Relaxed surfaces of TaAlO4 (Cmmm)

Miller indices refer to the conventional cell with roughly a = 6.3 Å, b = 6.4 Å, c = 3.0 Å. A slab's termination, or an adsorbate's site, needn't be the most stable one. Unless it was free, the lattice is the bulk crystal's, which may come from another functional.

A (010) slab (5 Al, 20 O and 5 Ta atoms), relaxed in r2SCAN:
30
Lattice="2.9872 0 0 0 6.3797 0 0 0 30.5094" pbc="T T F"
O 1.494 0 7.446
Ta 0 0 8.629
O 0 2.012 8.649
O 0 4.368 8.649
Al 1.494 3.19 8.891
O 1.494 0 10.04
O 1.494 3.19 10.721
Al 1.494 0 11.931
O 0 1.234 11.995
O 0 5.146 11.995
Ta 0 3.19 12.05
O 1.494 3.19 13.33
O 1.494 0 13.94
Ta 0 0 15.255
O 0 1.972 15.255
Al 1.494 3.19 15.255
O 0 4.408 15.255
O 1.494 0 16.57
O 1.494 3.19 17.179
O 0 1.234 18.515
Ta 0 3.19 18.459
O 0 5.146 18.515
Al 1.494 0 18.578
O 1.494 3.19 19.788
O 1.494 0 20.47
Al 1.494 3.19 21.618
Ta 0 0 21.88
O 0 2.012 21.861
O 0 4.368 21.861
O 1.494 0 23.063
